Relaxed structures: InAs/In0.125Ga0.875As on InP(001)

Each layer is strained to the substrate's lattice, and an alloy is one quasirandom cell.

A superlattice of the two layers (As48Ga20In28), relaxed in r2SCAN:
96
Lattice="8.3226 0 0 0 8.3226 0 0 0 35.5464" pbc="T T T"
In 0.021 8.295 0.846
In 0.021 4.186 0.851
In 4.142 4.186 0.903
In 4.142 8.294 0.859
As 6.257 4.163 2.422
As 2.077 8.299 2.448
As 6.247 8.319 2.405
As 2.067 4.181 2.466
In 2.077 2.075 4.001
In 6.247 2.076 3.989
In 2.077 6.245 4.041
In 6.247 6.245 3.997
As 4.166 2.079 5.567
As 8.32 2.078 5.573
As 4.174 6.242 5.584
As 8.311 6.243 5.591
In 4.165 0.003 7.149
In 4.165 4.157 7.149
In 8.319 0.003 7.152
In 8.319 4.157 7.151
As 2.08 0 8.718
As 6.243 0.001 8.723
As 2.081 4.16 8.722
As 6.242 4.159 8.727
In 2.078 2.077 10.294
In 6.245 2.077 10.295
In 2.078 6.245 10.295
In 6.245 6.245 10.297
As 4.163 2.069 11.859
As 8.321 2.076 11.873
As -0.001 6.246 11.879
As 4.162 6.253 11.865
In 4.164 4.157 13.41
In 8.318 4.157 13.445
In 4.164 0.004 13.453
In 8.319 0.004 13.461
As 2.083 0.015 15.03
As 6.238 0.005 15.047
As 2.1 4.148 14.986
As 6.22 4.157 15.003
In 2.106 2.102 16.604
In 6.215 2.102 16.61
In 2.104 6.222 16.553
In 6.214 6.222 16.595
As 0.001 2.187 18.148
As 0.021 6.142 18.1
As 4.158 2.08 18.244
As 4.134 6.244 18.196
Ga 0.021 4.188 19.566
Ga 4.142 4.184 19.575
In 0.023 8.307 19.56
Ga 4.138 8.301 19.584
As 6.244 4.259 20.897
As 2.081 4.165 20.987
As 6.152 8.225 20.973
As 2.168 0.001 21.063
Ga 2.1 2.097 22.397
In 6.229 2.099 22.376
Ga 2.097 6.229 22.392
Ga 6.224 6.226 22.38
As 8.321 6.242 23.746
As 0.09 2.08 23.819
As 4.075 2.09 23.848
As 4.162 6.228 23.773
Ga 0.017 4.175 25.143
Ga 0.017 8.308 25.149
Ga 4.146 4.174 25.151
Ga 4.146 8.307 25.158
As 6.244 0.002 26.508
As 2.093 4.174 26.508
As 6.231 4.16 26.481
As 2.079 8.311 26.534
Ga 2.094 2.098 27.871
Ga 6.228 2.097 27.865
Ga 2.093 6.227 27.865
Ga 6.226 6.226 27.857
As 8.321 2.171 29.193
As 0.009 6.155 29.166
As 4.148 6.243 29.24
As 4.162 2.079 29.267
Ga 0.016 4.18 30.614
Ga 4.148 4.178 30.618
In 0.017 8.31 30.634
Ga 4.145 8.305 30.63
As 6.243 4.249 31.946
As 2.084 4.161 32.021
As 6.143 8.232 32.036
As 2.178 0.003 32.11
Ga 2.105 2.102 33.438
In 6.225 2.104 33.446
Ga 2.102 6.223 33.428
Ga 6.221 6.218 33.422
As -0.001 6.238 34.758
As 4.162 6.215 34.805
As 0.104 2.081 34.854
As 4.061 2.101 34.902
